Relaxed structures from a DFT study of the aqueous equilibrium [Co(NH3)4(H2O)2]³⁺ ⇌ [Co(NH3)4(OH)(H2O)]²⁺ + H⁺

They can include metastable forms and fragments. Learned potentials proposed many of the starting structures.

A dissolved species (1 Co, 16 H, 4 N and 2 O atoms, charge +3, singlet), relaxed in B3LYP-D4 in a continuum of water:
23
pbc="F F F"
Co -0.081 -0.063 0.028
N 0.44 1.769 -0.292
H -0.298 2.264 -0.805
H 0.612 2.297 0.571
H 1.295 1.837 -0.855
N 0.233 -0.448 -1.874
H 0.081 -1.439 -2.088
H 1.184 -0.22 -2.184
H -0.401 0.087 -2.477
N -0.436 0.31 1.92
H -1.298 0.85 2.047
H -0.559 -0.574 2.425
H 0.311 0.828 2.394
N 1.73 -0.545 0.496
H 1.723 -1.37 1.106
H 2.316 -0.777 -0.312
H 2.216 0.199 1.009
O -1.99 0.312 -0.332
O -0.636 -1.93 0.385
H -2.331 0.146 -1.228
H -2.343 1.182 -0.074
H -1.587 -2.074 0.237
H -0.18 -2.642 -0.096

A dissolved species (1 Co, 16 H, 4 N and 2 O atoms, charge +3, singlet), relaxed in B3LYP-D4 in a continuum of water:
23
pbc="F F F"
Co -0.1 -0.032 -0.009
N 0.444 0.424 -1.842
H 0.138 1.368 -2.101
H 1.459 0.401 -1.985
H 0.034 -0.219 -2.526
N 1.047 1.374 0.654
H 0.6 2.288 0.524
H 1.946 1.407 0.162
H 1.26 1.283 1.653
N 1.323 -1.329 0.163
H 0.927 -2.272 0.245
H 1.896 -1.172 0.999
H 1.965 -1.343 -0.636
N -0.686 -0.477 1.809
H -1.321 0.234 2.185
H 0.078 -0.582 2.485
H -1.202 -1.363 1.794
O -1.671 1.166 -0.143
O -1.303 -1.469 -0.652
H -1.866 1.578 -1.002
H -1.013 -2.004 -1.411
H -1.766 1.876 0.517
H -2.189 -1.137 -0.883

A dissolved species (1 Co, 16 H, 4 N and 2 O atoms, charge +3, singlet), relaxed in B3LYP-D4 in a continuum of water:
23
pbc="F F F"
Co -0.057 -0.009 -0.089
N 0.193 -1.853 0.542
H 0.293 -2.506 -0.241
H -0.611 -2.172 1.095
H 1.018 -1.975 1.139
N -0.347 1.82 -0.737
H 0.262 2.522 -0.302
H -0.177 1.855 -1.747
H -1.312 2.129 -0.584
N -0.064 0.586 1.749
H -0.943 0.315 2.204
H 0.023 1.603 1.844
H 0.697 0.17 2.297
N 1.849 0.279 -0.215
H 2.149 1.134 0.266
H 2.124 0.379 -1.199
H 2.407 -0.489 0.174
O -2.022 -0.259 -0.125
O -0.08 -0.583 -1.985
H -2.375 -1.148 0.052
H -0.97 -0.845 -2.28
H 0.514 -1.305 -2.255
H -2.571 0.351 0.398

A dissolved species (1 Co, 16 H, 4 N and 2 O atoms, charge +3, singlet), relaxed in B3LYP-D4 in a continuum of water:
23
pbc="F F F"
Co -0.06 -0.005 -0.043
N 0.062 -0.513 1.814
H 0.338 -1.491 1.949
H -0.857 -0.393 2.253
H 0.731 0.059 2.341
N 1.86 -0.102 -0.237
H 2.349 0.736 0.093
H 2.266 -0.897 0.267
H 2.108 -0.221 -1.226
N 0.02 1.885 0.486
H 0.03 2.498 -0.335
H -0.795 2.153 1.049
H 0.846 2.123 1.045
N -0.194 -1.886 -0.584
H -1.03 -2.34 -0.201
H 0.605 -2.46 -0.294
H -0.254 -1.948 -1.605
O -2.034 0.053 0.135
O -0.225 0.479 -1.958
H -2.532 -0.573 -0.421
H -1.13 0.736 -2.21
H 0.35 1.189 -2.294
H -2.455 0.917 -0.022

A dissolved species (1 Co, 16 H, 4 N and 2 O atoms, charge +3, singlet), relaxed in B3LYP-D4 in a continuum of water:
23
pbc="F F F"
Co 0.006 -0.062 0.042
N 0.452 1.805 0.26
H 1.139 1.913 1.014
H -0.356 2.387 0.506
H 0.866 2.215 -0.584
N -0.503 0.227 -1.798
H 0.294 0.43 -2.41
H -1.165 1.003 -1.908
H -0.96 -0.616 -2.163
N -1.855 0.248 0.589
H -2.444 -0.537 0.291
H -2.268 1.098 0.19
H -1.95 0.322 1.607
N 1.86 -0.425 -0.494
H 1.938 -1.231 -1.123
H 2.309 0.361 -0.973
H 2.425 -0.633 0.335
O -0.484 -1.971 -0.164
O 0.581 -0.366 1.915
H 0.15 -2.565 -0.602
H -0.754 -2.429 0.651
H 0.122 0.122 2.62
H 0.596 -1.297 2.2

A dissolved species (1 Co, 16 H, 4 N and 2 O atoms, charge +3, singlet), relaxed in B3LYP-D4 in a continuum of water:
23
pbc="F F F"
Co 0.032 0.068 -0.012
N -0.843 -0.736 1.51
H -1.865 -0.761 1.424
H -0.538 -1.701 1.676
H -0.623 -0.199 2.355
N -1.654 0.894 -0.591
H -2 1.592 0.075
H -1.516 1.372 -1.486
H -2.415 0.22 -0.724
N -0.367 -1.468 -1.115
H 0.316 -2.226 -1.016
H -1.288 -1.873 -0.914
H -0.369 -1.194 -2.103
N 1.732 -0.714 0.583
H 2.041 -0.267 1.453
H 2.481 -0.577 -0.104
H 1.681 -1.721 0.768
O 0.879 0.915 -1.59
O 0.479 1.63 1.124
H 1.646 0.473 -1.993
H -0.213 2.291 1.298
H 1.265 2.135 0.853
H 1.138 1.846 -1.472

A dissolved species (1 Co, 16 H, 4 N and 2 O atoms, charge +3, singlet), relaxed in B3LYP-D4 in a continuum of water:
23
pbc="F F F"
Co -0.059 0.049 0.009
N 1.077 0.368 1.579
H 1.379 1.347 1.623
H 0.582 0.169 2.455
H 1.927 -0.206 1.594
N -1.229 -0.25 -1.538
H -2.16 -0.58 -1.264
H -0.862 -0.937 -2.205
H -1.356 0.63 -2.049
N 1.481 -0.194 -1.134
H 1.447 -1.076 -1.658
H 2.371 -0.191 -0.624
H 1.532 0.561 -1.826
N -0.092 -1.834 0.43
H -0.311 -2.424 -0.379
H -0.815 -2.004 1.137
H 0.797 -2.172 0.813
O -1.656 0.301 1.156
O -0.087 1.979 -0.439
H -2.47 0.594 0.709
H -0.703 2.491 0.114
H -1.549 0.912 1.907
H 0.757 2.465 -0.409

A dissolved species (1 Co, 16 H, 4 N and 2 O atoms, charge +3, quintet), relaxed in B3LYP-D4 in a continuum of water:
23
pbc="F F F"
Co -0.003 -0.136 -0.055
N 1.606 0.462 -1.263
H 1.855 1.45 -1.152
H 1.365 0.307 -2.248
H 2.437 -0.099 -1.051
N -1.608 -0.551 1.233
H -1.361 -1.341 1.838
H -2.436 -0.818 0.69
H -1.865 0.239 1.833
N -0.918 1.667 -0.639
H -0.417 2.48 -0.269
H -0.937 1.754 -1.66
H -1.888 1.734 -0.315
N 0.935 0.713 1.626
H 0.956 0.054 2.411
H 0.447 1.556 1.945
H 1.906 0.979 1.433
O -0.944 -1.102 -1.6
O 0.921 -1.926 0.344
H -1.775 -0.768 -1.979
H -1.002 -2.074 -1.605
H 0.954 -2.619 -0.338
H 1.769 -1.96 0.819

A dissolved species (1 Co, 16 H, 4 N and 2 O atoms, charge +3, quintet), relaxed in B3LYP-D4 in a continuum of water:
23
pbc="F F F"
Co -0.088 -0.108 0.048
N -1.64 0.794 -1.04
H -2.306 1.235 -0.397
H -1.312 1.512 -1.694
H -2.147 0.086 -1.58
N 1.062 -0.132 -1.705
H 1.507 0.771 -1.893
H 0.485 -0.363 -2.522
H 1.804 -0.838 -1.659
N 0.572 1.818 0.602
H 0.074 2.561 0.102
H 1.571 1.945 0.411
H 0.427 1.977 1.604
N 1.544 -0.817 1.156
H 1.448 -0.569 2.146
H 2.445 -0.453 0.827
H 1.573 -1.839 1.088
O -1.323 -0.243 1.687
O -0.74 -2.001 -0.379
H -0.567 -2.431 -1.233
H -1.393 -1.085 2.168
H -1.371 0.469 2.348
H -1.623 -2.288 -0.086

A dissolved species (1 Co, 16 H, 4 N and 2 O atoms, charge +3, quintet), relaxed in B3LYP-D4 in a continuum of water:
23
pbc="F F F"
Co 0.017 -0.002 0.052
N -0.071 1.777 1.171
H -0.053 2.602 0.563
H 0.725 1.86 1.811
H -0.927 1.819 1.732
N -1.038 0.927 -1.528
H -0.407 1.198 -2.288
H -1.749 0.303 -1.923
H -1.524 1.774 -1.215
N 0.988 -0.945 1.655
H 0.976 -1.965 1.548
H 0.529 -0.732 2.547
H 1.967 -0.654 1.73
N 0.13 -1.673 -1.216
H 0.757 -2.386 -0.829
H 0.491 -1.42 -2.142
H -0.79 -2.108 -1.346
O -1.747 -0.626 0.87
O 1.836 0.642 -0.64
H -2.589 -0.205 0.626
H -1.923 -1.575 0.992
H 1.891 1.392 -1.257
H 2.513 -0.002 -0.912

A dissolved species (1 Co, 16 H, 4 N and 2 O atoms, charge +3, quintet), relaxed in B3LYP-D4 in a continuum of water:
23
pbc="F F F"
Co 0.046 0.008 -0.137
N 1.125 0.213 1.653
H 1.392 1.188 1.827
H 0.591 -0.109 2.466
H 1.994 -0.331 1.622
N 0.465 -2.045 -0.05
H -0.123 -2.545 -0.724
H 1.444 -2.218 -0.298
H 0.3 -2.453 0.876
N -0.482 2.037 -0.078
H 0.288 2.597 -0.46
H -0.679 2.377 0.869
H -1.312 2.213 -0.653
N -1.776 -0.34 0.858
H -1.918 -1.329 1.086
H -2.569 -0.048 0.277
H -1.83 0.184 1.737
O 1.742 0.403 -1.22
O -0.842 -0.233 -1.977
H 1.873 -0.03 -2.081
H 2.617 0.48 -0.803
H -0.542 0.321 -2.719
H -1.804 -0.34 -2.072

A dissolved species (1 Co, 16 H, 4 N and 2 O atoms, charge +3, quintet), relaxed in B3LYP-D4 in a continuum of water:
23
pbc="F F F"
Co -0.12 -0.08 -0.04
N 0.328 1.972 -0.175
H 1.336 2.147 -0.114
H -0.124 2.517 0.566
H 0.003 2.356 -1.068
N 0.772 -0.272 -1.93
H 0.179 0.154 -2.65
H 0.875 -1.266 -2.157
H 1.698 0.163 -1.989
N -0.839 0.218 1.908
H -0.237 0.824 2.476
H -1.768 0.648 1.865
H -0.931 -0.679 2.395
N 1.719 -0.565 0.861
H 2.399 -0.93 0.186
H 1.593 -1.289 1.576
H 2.146 0.246 1.318
O -0.672 -2.054 -0.039
O -1.976 0.25 -0.845
H -2.254 1.119 -1.181
H -1.605 -2.302 0.081
H -0.135 -2.754 0.368
H -2.388 -0.423 -1.415

A dissolved species (1 Co, 16 H, 4 N and 2 O atoms, charge +3, quintet), relaxed in B3LYP-D4 in a continuum of water:
23
pbc="F F F"
Co -0.053 0.068 0.114
N 0.674 0.44 -1.827
H 0.389 -0.292 -2.485
H 1.698 0.492 -1.857
H 0.316 1.333 -2.182
N 1.903 0.245 0.855
H 2.206 1.223 0.807
H 1.938 -0.046 1.837
H 2.583 -0.321 0.337
N 0.248 -2.001 -0.045
H -0.639 -2.514 -0.077
H 0.768 -2.358 0.764
H 0.781 -2.253 -0.883
N -1.936 -0.1 -0.795
H -2.638 -0.283 -0.071
H -1.988 -0.857 -1.484
H -2.193 0.772 -1.268
O -0.356 2.074 0.462
O -0.845 -0.195 1.985
H -0.154 2.743 -0.214
H -0.795 -1.044 2.457
H -1.164 2.365 0.918
H -0.746 0.508 2.651

A dissolved species (1 Co, 16 H, 4 N and 2 O atoms, charge +3, quintet), relaxed in B3LYP-D4 in a continuum of water:
23
pbc="F F F"
Co -0.047 0.013 -0.048
N -1.449 0.823 -1.376
H -2.3 1.129 -0.895
H -1.059 1.639 -1.86
H -1.722 0.147 -2.097
N -1.316 -1.634 0.293
H -0.975 -2.466 -0.199
H -1.365 -1.857 1.292
H -2.274 -1.458 -0.025
N 1.347 -0.923 1.254
H 1.278 -0.541 2.202
H 1.197 -1.935 1.32
H 2.312 -0.785 0.936
N 1.326 1.594 -0.132
H 1.588 1.915 0.806
H 2.182 1.326 -0.627
H 0.916 2.394 -0.627
O 0.798 -0.93 -1.647
O -1.021 0.967 1.486
H 1.43 -1.658 -1.517
H 1.108 -0.414 -2.412
H -1.121 1.935 1.464
H -0.834 0.722 2.409

A dissolved species with 12 outer waters (1 Co, 40 H, 4 N and 14 O atoms, charge +3, singlet), relaxed in B3LYP-D4 in a continuum of water:
59
pbc="F F F"
Co -0.283 0.915 0.275
N 0.461 -0.809 0.886
H 1.393 -1.001 0.51
H -0.137 -1.584 0.587
H 0.537 -0.869 1.904
N -1.048 2.604 -0.375
H -0.544 3.421 -0.009
H -0.975 2.633 -1.395
H -2.042 2.706 -0.148
N -0.057 1.656 2.053
H -0.823 1.32 2.642
H -0.086 2.678 2.07
H 0.835 1.374 2.49
N 1.458 1.579 -0.261
H 1.554 2.575 -0.012
H 1.541 1.506 -1.278
H 2.261 1.077 0.146
O -2.049 0.268 0.853
O -0.506 0.212 -1.541
H -2.265 -0.664 0.556
H -1.444 -0.003 -1.794
H 0.047 -0.594 -1.757
H -2.794 0.813 0.484
O 1.192 4.355 0.775
H 1.783 4.206 1.555
H 1.542 5.142 0.332
O 2.603 0.979 3.052
H 2.879 0.511 3.854
H 3.096 0.562 2.304
O 1.336 -2.526 -4.72
H 0.698 -3.179 -5.049
H 1.234 -1.766 -5.316
O -4.675 -3.524 1.29
H -5.536 -3.527 0.841
H -4.864 -3.16 2.17
O 3.818 0.094 0.793
H 3.722 -0.76 0.31
H 4.719 0.403 0.616
O -3.941 1.635 -0.484
H -4.856 1.551 -0.178
H -3.84 0.98 -1.213
O -3.074 -0.392 -2.122
H -3.114 -1.148 -1.482
H -3.316 -0.745 -2.991
O 0.951 -1.932 -2.074
H 1.828 -2.008 -1.632
H 1.097 -2.134 -3.031
O -2.75 -2.11 -0.078
H -3.441 -2.616 0.412
H -2.017 -2.743 -0.292
O 2.828 3.726 2.883
H 2.572 4.103 3.738
H 2.775 2.747 3.007
O -0.695 -3.714 -0.807
H -0.183 -4.098 -0.08
H -0.067 -3.11 -1.277
O 3.335 -2.209 -0.656
H 4.079 -2.41 -1.246
H 3.25 -2.994 -0.091

A dissolved species (1 Co, 15 H, 4 N and 2 O atoms, charge +2, singlet), relaxed in B3LYP-D4 in a continuum of water:
22
pbc="F F F"
Co -0.186 0.033 0.066
N 1.223 -1.073 -0.784
H 0.815 -1.894 -1.243
H 1.917 -1.425 -0.118
H 1.745 -0.565 -1.504
N 0.28 -0.67 1.842
H 0.004 -1.651 1.952
H -0.236 -0.129 2.54
H 1.275 -0.614 2.079
N 1.049 1.498 0.322
H 1.257 2.015 -0.538
H 1.949 1.197 0.71
H 0.636 2.163 0.983
N -0.707 0.722 -1.702
H -1.32 0.042 -2.162
H 0.082 0.891 -2.335
H -1.229 1.601 -1.642
O -1.578 0.973 0.926
O -1.523 -1.42 -0.211
H -1.304 -2.314 0.103
H -1.838 1.759 0.424
H -2.31 -1.139 0.291

A dissolved species (1 Co, 15 H, 4 N and 2 O atoms, charge +2, singlet), relaxed in B3LYP-D4 in a continuum of water:
22
pbc="F F F"
Co 0.143 0.107 0.103
N 0.037 -0.417 1.992
H -0.412 -1.32 2.174
H 0.989 -0.463 2.366
H -0.471 0.289 2.53
N -1.77 -0.347 -0.159
H -1.949 -0.813 -1.054
H -2.358 0.492 -0.143
H -2.134 -0.972 0.567
N 0.3 0.69 -1.774
H -0.412 0.292 -2.395
H 0.216 1.708 -1.844
H 1.209 0.443 -2.177
N 0.669 -1.687 -0.389
H 1.682 -1.781 -0.269
H 0.225 -2.407 0.19
H 0.452 -1.919 -1.363
O 1.926 0.61 0.463
O -0.352 1.948 0.688
H 2.454 0.644 -0.347
H 0.491 2.435 0.736
H -0.934 2.468 0.106

A dissolved species (1 Co, 15 H, 4 N and 2 O atoms, charge +2, singlet), relaxed in B3LYP-D4 in a continuum of water:
22
pbc="F F F"
Co -0.052 0.196 -0.001
N 0.129 0.864 1.836
H 1.033 1.33 1.957
H -0.601 1.564 1.996
H 0.05 0.159 2.574
N 1.267 -1.238 0.367
H 2.214 -0.942 0.113
H 1.299 -1.505 1.355
H 1.076 -2.097 -0.159
N -0.194 -0.374 -1.883
H 0.677 -0.785 -2.235
H -0.394 0.439 -2.474
H -0.934 -1.058 -2.067
N -1.499 -0.966 0.544
H -1.385 -1.328 1.496
H -1.622 -1.781 -0.064
H -2.374 -0.433 0.525
O 1.405 1.459 -0.505
O -1.237 1.636 -0.295
H 2.033 1.176 -1.192
H 0.95 2.244 -0.861
H -1.842 1.442 -1.025

A dissolved species (1 Co, 15 H, 4 N and 2 O atoms, charge +2, singlet), relaxed in B3LYP-D4 in a continuum of water:
22
pbc="F F F"
Co 0.095 -0.076 -0.051
N 1.609 -0.31 1.185
H 2.496 -0.244 0.679
H 1.617 0.4 1.923
H 1.608 -1.223 1.648
N -0.792 -1.641 0.748
H -0.332 -2.497 0.424
H -1.785 -1.728 0.513
H -0.735 -1.634 1.771
N -1.379 0.189 -1.328
H -1.985 -0.63 -1.439
H -1.984 0.967 -1.047
H -1.02 0.409 -2.262
N 0.999 1.504 -0.808
H 1.581 2.008 -0.132
H 0.358 2.194 -1.212
H 1.613 1.181 -1.561
O -0.808 1.081 1.329
O 1.014 -1.157 -1.268
H -0.81 2.035 1.144
H -1.737 0.86 1.513
H 0.378 -1.687 -1.771

A dissolved species (1 Co, 15 H, 4 N and 2 O atoms, charge +2, singlet), relaxed in B3LYP-D4 in a continuum of water:
22
pbc="F F F"
Co 0.117 0.04 -0.155
N -1.781 0.097 -0.521
H -1.926 0.565 -1.421
H -2.309 0.617 0.187
H -2.21 -0.83 -0.588
N -0.205 -0.408 1.75
H -0.944 -1.107 1.873
H -0.476 0.4 2.318
H 0.64 -0.798 2.179
N 0.178 -1.876 -0.598
H -0.41 -2.46 0.004
H 1.139 -2.217 -0.499
H -0.108 -2.067 -1.563
N 0.102 1.963 0.256
H -0.725 2.284 0.767
H 0.919 2.245 0.807
H 0.139 2.477 -0.628
O 2.088 -0.054 0.138
O 0.537 0.532 -1.929
H 2.473 0.467 0.863
H 2.48 0.292 -0.684
H 0.282 -0.16 -2.556

A dissolved species (1 Co, 15 H, 4 N and 2 O atoms, charge +2, singlet), relaxed in B3LYP-D4 in a continuum of water:
22
pbc="F F F"
Co -0.113 0.174 -0.021
N 1.029 0.505 1.55
H 1.514 1.404 1.488
H 0.469 0.535 2.408
H 1.75 -0.209 1.695
N -1.291 -0.113 -1.566
H -2.226 -0.391 -1.255
H -0.972 -0.818 -2.237
H -1.385 0.774 -2.067
N 1.443 0.067 -1.164
H 2.309 -0.135 -0.656
H 1.569 0.967 -1.637
H 1.354 -0.651 -1.89
N -0.049 -1.779 0.322
H -0.26 -2.337 -0.51
H -0.732 -2.051 1.036
H 0.866 -2.096 0.657
O -1.769 0.348 1.08
O -0.31 2.023 -0.345
H -1.891 1.307 1.2
H 0.472 2.517 -0.061
H -1.774 -0.041 1.971

A dissolved species (1 Co, 15 H, 4 N and 2 O atoms, charge +2, singlet), relaxed in B3LYP-D4 in a continuum of water:
22
pbc="F F F"
Co -0.181 0.093 -0.038
N 1.062 0.117 -1.519
H 1.53 -0.782 -1.67
H 0.551 0.347 -2.376
H 1.802 0.817 -1.408
N 0.125 2.005 0.285
H -0.351 2.537 -0.448
H 1.107 2.298 0.295
H -0.283 2.282 1.181
N 1.271 -0.347 1.241
H 0.968 -0.176 2.205
H 2.107 0.226 1.094
H 1.58 -1.322 1.202
N -0.544 -1.817 -0.368
H -1.178 -2.199 0.34
H -0.993 -1.97 -1.275
H 0.296 -2.403 -0.356
O -1.502 0.145 1.455
O -1.615 0.626 -1.142
H -2.374 0.188 1.022
H -1.841 -0.056 -1.791
H -1.537 -0.608 2.069

A dissolved species (1 Co, 15 H, 4 N and 2 O atoms, charge +2, singlet), relaxed in B3LYP-D4 in a continuum of water:
22
pbc="F F F"
Co 0.123 0.103 0.127
N -1.109 0.108 -1.431
H -1.878 -0.564 -1.351
H -1.539 1.028 -1.566
H -0.623 -0.111 -2.306
N 1.277 -1.233 -0.745
H 0.773 -1.843 -1.397
H 2.025 -0.781 -1.28
H 1.733 -1.849 -0.066
N -0.855 -1.311 1.01
H -1.853 -1.104 1.116
H -0.791 -2.214 0.53
H -0.465 -1.434 1.949
N -0.991 1.444 1.03
H -0.825 2.372 0.63
H -0.724 1.484 2.017
H -2 1.271 0.987
O 1.128 1.613 -0.704
O 1.306 0.269 1.587
H 1.922 1.727 -0.152
H 1.446 1.502 -1.617
H 1.92 -0.478 1.63

A dissolved species (1 Co, 15 H, 4 N and 2 O atoms, charge +2, quintet), relaxed in B3LYP-D4 in a continuum of water:
22
pbc="F F F"
Co -0.173 -0.246 -0.185
N 1.301 -1.503 0.714
H 2.262 -1.234 0.484
H 1.235 -1.534 1.735
H 1.171 -2.462 0.379
N -1.447 1.417 -0.602
H -0.976 2.178 -1.1
H -2.222 1.108 -1.193
H -1.859 1.823 0.243
N -1.511 -0.795 1.384
H -2.488 -0.629 1.129
H -1.429 -1.786 1.626
H -1.328 -0.261 2.238
N 1.292 0.491 -1.564
H 1.889 1.202 -1.134
H 0.863 0.918 -2.39
H 1.907 -0.255 -1.899
O -0.864 -1.42 -1.366
O 0.68 1.219 1.251
H -0.546 -1.459 -2.284
H 0.647 2.154 0.989
H 1.595 1.075 1.545

A dissolved species (1 Co, 13 H, 4 N and 1 O atoms, charge +2, quintet), relaxed in B3LYP-D4 in a continuum of water:
19
pbc="F F F"
Co -0.155 -0.313 0.128
N 0.065 -0.392 -1.961
H 0.707 -1.136 -2.25
H -0.825 -0.554 -2.442
H 0.445 0.489 -2.324
N 0.053 0.891 1.845
H -0.837 1.029 2.332
H 0.707 0.485 2.52
H 0.41 1.821 1.605
N 1.943 -0.48 0.205
H 2.292 -1.219 -0.413
H 2.28 -0.69 1.149
H 2.397 0.393 -0.087
N -1.839 0.897 -0.268
H -2.423 0.511 -1.016
H -2.437 1.006 0.556
H -1.561 1.84 -0.563
O -0.793 -1.873 0.666
H -0.428 -2.706 0.316

A dissolved species (1 Co, 15 H, 4 N and 2 O atoms, charge +2, quintet), relaxed in B3LYP-D4 in a continuum of water:
22
pbc="F F F"
Co -0.145 0.319 0.053
N -1.349 -0.032 -1.673
H -1.202 0.687 -2.386
H -2.346 -0.026 -1.444
H -1.148 -0.935 -2.111
N 1.192 0.4 1.72
H 1.828 1.2 1.669
H 0.697 0.466 2.613
H 1.768 -0.445 1.755
N 1.462 0.909 -1.224
H 2.381 0.637 -0.863
H 1.389 0.531 -2.173
H 1.463 1.929 -1.307
N -1.486 -0.872 1.214
H -2.036 -1.53 0.656
H -1.008 -1.418 1.937
H -2.151 -0.26 1.693
O 0.762 -1.691 -0.287
O -0.874 1.939 0.367
H -0.629 2.449 1.157
H 1.282 -1.814 -1.098
H 0.149 -2.444 -0.268

A dissolved species (1 Co, 15 H, 4 N and 2 O atoms, charge +2, quintet), relaxed in B3LYP-D4 in a continuum of water:
22
pbc="F F F"
Co -0.308 0.143 -0.253
N 0.889 -0.468 1.446
H 1.754 0.071 1.538
H 0.359 -0.332 2.311
H 1.158 -1.456 1.413
N -1.031 -1.877 -0.194
H -1.308 -2.183 0.743
H -1.854 -1.969 -0.795
H -0.336 -2.548 -0.533
N 0.508 2.086 0.148
H -0.01 2.796 -0.377
H 1.488 2.159 -0.136
H 0.462 2.352 1.136
N 1.377 -0.406 -1.456
H 1.708 0.392 -2.005
H 2.174 -0.748 -0.915
H 1.127 -1.144 -2.12
O -1.901 0.646 1.085
O -1.257 0.638 -1.72
H -1.758 1.354 1.734
H -0.907 0.566 -2.623
H -2.335 -0.071 1.576

A dissolved species with 12 outer waters (1 Co, 39 H, 4 N and 14 O atoms, charge +2, singlet), relaxed in B3LYP-D4 in a continuum of water:
58
pbc="F F F"
Co 1.061 -0.079 -0.046
N 0.448 0.377 1.765
H 1.082 1.065 2.175
H -0.492 0.791 1.748
H 0.417 -0.443 2.385
N 2.529 -1.18 0.683
H 3.438 -0.786 0.413
H 2.52 -1.243 1.704
H 2.506 -2.14 0.33
N 1.671 -0.455 -1.88
H 2.648 -0.751 -1.949
H 1.587 0.409 -2.422
H 1.095 -1.164 -2.355
N -0.138 -1.606 -0.014
H -0.041 -2.141 0.859
H -0.009 -2.242 -0.805
H -1.105 -1.274 -0.06
O 2.266 1.495 0.047
O -0.308 0.984 -0.848
H 3.187 1.316 -0.291
H 1.901 2.275 -0.431
H -0.987 1.183 -0.177
O -2.291 1.629 1.142
H -2.215 2.57 0.857
H -2.93 1.173 0.536
O -2.716 0.85 3.704
H -1.981 1.189 4.236
H -2.565 1.21 2.792
O -3.542 -2.309 0.813
H -3.186 -2.158 1.722
H -2.893 -2.884 0.38
O -1.642 4.204 0.353
H -2.259 4.689 -0.216
H -0.854 4.028 -0.214
O 0.605 3.374 -1.11
H 0.189 2.447 -1.141
H 0.702 3.662 -2.03
O 0.052 -2.4 2.836
H 0.439 -3.043 3.447
H -0.885 -2.283 3.123
O -2.575 -1.822 3.346
H -3.068 -2.261 4.056
H -2.634 -0.846 3.534
O -3.814 0.097 -0.531
H -3.228 0.013 -1.316
H -3.729 -0.77 -0.066
O -1.896 -0.131 -2.593
H -2.019 0.465 -3.347
H -1.234 0.328 -1.979
O 4.661 0.639 -0.668
H 4.745 0.376 -1.618
H 5.455 1.155 -0.463
O -0.372 -2.372 -2.985
H -0.288 -2.628 -3.915
H -0.992 -1.602 -2.976
O 4.826 -0.135 -3.291
H 4.121 0.246 -3.838
H 4.736 -1.093 -3.411
